Relaxed crystal structures

BiAuSc2O6 (I4/mcm), relaxed in r2SCAN+rVV10:
{"group": "I4/mcm", "cell": {"a": 5.459, "c": 16.534}, "sites": [["Bi", "4a", 0, 0, 0.25], ["Au", "4c", 0, 0, 0], ["Sc", "8g", 0, 0.5, 0.1137], ["O", "8h", 0.1571, 0.6571, 0], ["O", "16l", 0.2439, 0.7439, 0.3363]]}

BiAuSc2O6 (Cmmm), relaxed in r2SCAN+rVV10:
{"group": "Cmmm", "cell": {"a": 7.429, "b": 10.381, "c": 3.377}, "sites": [["Bi", "2a", 0, 0, 0], ["Au", "2b", 0.5, 0, 0], ["Sc", "4f", 0.25, 0.25, 0.5], ["O", "4j", 0, 0.1607, 0.5], ["O", "8p", 0.1967, 0.3712, 0]]}

BiAuSc2O6 (C2/m), relaxed in r2SCAN+rVV10:
{"group": "C2/m", "cell": {"a": 12.429, "b": 3.357, "c": 6.609, "beta": 100.87}, "sites": [["Bi", "2a", 0, 0, 0], ["Au", "2d", 0, 0.5, 0.5], ["Sc", "4i", 0.2535, 0, 0.7835], ["O", "4i", 0.1811, 0, 0.0363], ["O", "4i", 0.3401, 0, 0.3596], ["O", "4i", 0.4351, 0, 0.7539]]}

BiAuSc2O6 (Imm2), relaxed in r2SCAN+rVV10:
{"group": "Imm2", "cell": {"a": 8.121, "b": 7.992, "c": 7.665}, "sites": [["Bi", "2a", 0, 0, 0.05], ["Bi", "2b", 0, 0.5, 0.5348], ["Au", "2b", 0, 0.5, 0.0027], ["Au", "2a", 0, 0, 0.5017], ["Sc", "8e", 0.2518, 0.2626, 0.2577], ["O", "4d", 0, 0.3237, 0.1952], ["O", "4d", 0, 0.3321, 0.8044], ["O", "4c", 0.1605, 0, 0.3027], ["O", "4c", 0.1638, 0, 0.6961], ["O", "8e", 0.2674, 0.1741, 1.0103]]}

BiAuSc2O6 (Cm), relaxed in r2SCAN+rVV10:
{"group": "Cm", "cell": {"a": 11.223, "b": 7.98, "c": 7.616, "beta": 132.71}, "sites": [["Bi", "2a", 0, 0, 0], ["Bi", "2a", 0.4601, 0, 0.4457], ["Au", "2a", 0.0089, 0, 0.4797], ["Au", "2a", 0.5054, 0, 0.9778], ["Sc", "4b", 0.2457, 0.2493, 0.9659], ["Sc", "4b", 0.2535, 0.2619, 0.482], ["O", "2a", 0.3433, 0, 0.0166], ["O", "2a", 0.3444, 0, 0.6156], ["O", "2a", 0.6693, 0, 0.3351], ["O", "2a", 0.6689, 0, 0.9462], ["O", "4b", 0.007, 0.1739, 0.6723], ["O", "4b", 0.0089, 0.1699, 0.2813], ["O", "4b", 0.2549, 0.1742, 0.2306], ["O", "4b", 0.2981, 0.321, 0.7745]]}

BiAuSc2O6 (P1), relaxed in r2SCAN+rVV10:
{"group": "P1", "cell": {"a": 8.109, "b": 7.826, "c": 7.909, "alpha": 89.48, "beta": 89.88, "gamma": 89.95}, "sites": [["Bi", "1a", 0.045, 0.01, 0.045], ["Bi", "1a", 0.5359, -0.051, 0.0641], ["Bi", "1a", 0.5364, 0.4881, 0.0286], ["Bi", "1a", 0.5585, 0.4753, 0.5629], ["Au", "1a", 0.0397, 0.4433, 0.0195], ["Au", "1a", 0.5398, -0.0557, 0.5136], ["Au", "1a", 0.0403, -0.0507, 0.5123], ["Au", "1a", 0.0299, 0.4487, 0.5234], ["Sc", "1a", 0.2879, 0.2146, 0.2894], ["Sc", "1a", 0.7883, 0.2109, 0.2833], ["Sc", "1a", 0.2693, 0.6883, 0.2769], ["Sc", "1a", 0.8083, 0.6909, 0.2709], ["Sc", "1a", 0.2878, 0.1981, 0.7613], ["Sc", "1a", 0.7916, 0.1921, 0.7677], ["Sc", "1a", 0.2712, 0.6974, 0.7647], ["Sc", "1a", 0.8118, 0.7023, 0.773], ["O", "1a", 0.0385, 0.2523, 0.1936], ["O", "1a", 0.0391, 0.6345, 0.1856], ["O", "1a", 0.0393, 0.248, 0.855], ["O", "1a", 0.0408, 0.6299, 0.8485], ["O", "1a", 0.5379, 0.1289, 0.3336], ["O", "1a", 0.5386, 0.7766, 0.323], ["O", "1a", 0.5401, 0.1236, 0.7002], ["O", "1a", 0.5408, 0.7449, 0.6786], ["O", "1a", 0.203, -0.0476, 0.3144], ["O", "1a", 0.8769, -0.0486, 0.3168], ["O", "1a", 0.2084, -0.0514, 0.7034], ["O", "1a", 0.8755, -0.0519, 0.7055], ["O", "1a", 0.3611, 0.4518, 0.2467], ["O", "1a", 0.7184, 0.4515, 0.2417], ["O", "1a", 0.3718, 0.4481, 0.7763], ["O", "1a", 0.7153, 0.4477, 0.7865], ["O", "1a", 0.3097, 0.1334, 0.0246], ["O", "1a", 0.3565, 0.7271, 0.017], ["O", "1a", 0.766, 0.1283, 0.0255], ["O", "1a", 0.719, 0.7292, 0.0178], ["O", "1a", 0.2079, 0.272, 0.5242], ["O", "1a", 0.8498, 0.2732, 0.5244], ["O", "1a", 0.21, 0.6259, 0.5204], ["O", "1a", 0.8436, 0.6227, 0.5217]]}

BiAuSc2O6 (Ibca), relaxed in r2SCAN+rVV10:
{"group": "Ibca", "cell": {"a": 10.53, "b": 10.393, "c": 9.766}, "sites": [["Au", "8b", 0.25, 0.25, 0.25], ["Bi", "8c", 0.9803, 0, 0.25], ["Sc", "8d", 0.25, 0.9599, 0], ["Sc", "8e", 0, 0.25, 0.9838], ["O", "16f", 0.3811, 0.1645, 0.3653], ["O", "16f", 0.3675, 0.3613, 0.1436], ["O", "16f", 0.1135, 0.4105, 0.4503]]}

BiAuSc2O6 (Imma), relaxed in r2SCAN+rVV10:
{"group": "Imma", "cell": {"a": 6.743, "b": 7.443, "c": 10.445}, "sites": [["Bi", "4e", 0, 0.25, 0.2302], ["Au", "4e", 0, 0.25, 0.7489], ["Sc", "8f", 0.2542, 0, 0], ["O", "8h", 0, 0.0507, 0.8766], ["O", "8h", 0, 0.057, 0.6191], ["O", "8i", 0.2398, 0.25, 0.0859]]}

BiAuSc2O6 (C2/m), relaxed in r2SCAN+rVV10:
{"group": "C2/m", "cell": {"a": 12.821, "b": 6.746, "c": 6.4, "beta": 108.95}, "sites": [["Bi", "4i", 0.7638, 0, 0.9952], ["Au", "2c", 0, 0, 0.5], ["Au", "2d", 0, 0.5, 0.5], ["Sc", "4g", 0, 0.2572, 0], ["Sc", "4f", 0.25, 0.25, 0.5], ["O", "8j", 0.8317, 0.2419, 0.8377], ["O", "4i", 0.0372, 0, 0.8269], ["O", "4i", 0.529, 0, 0.8223], ["O", "4i", 0.8376, 0, 0.4333], ["O", "4i", 0.3374, 0, 0.4311]]}
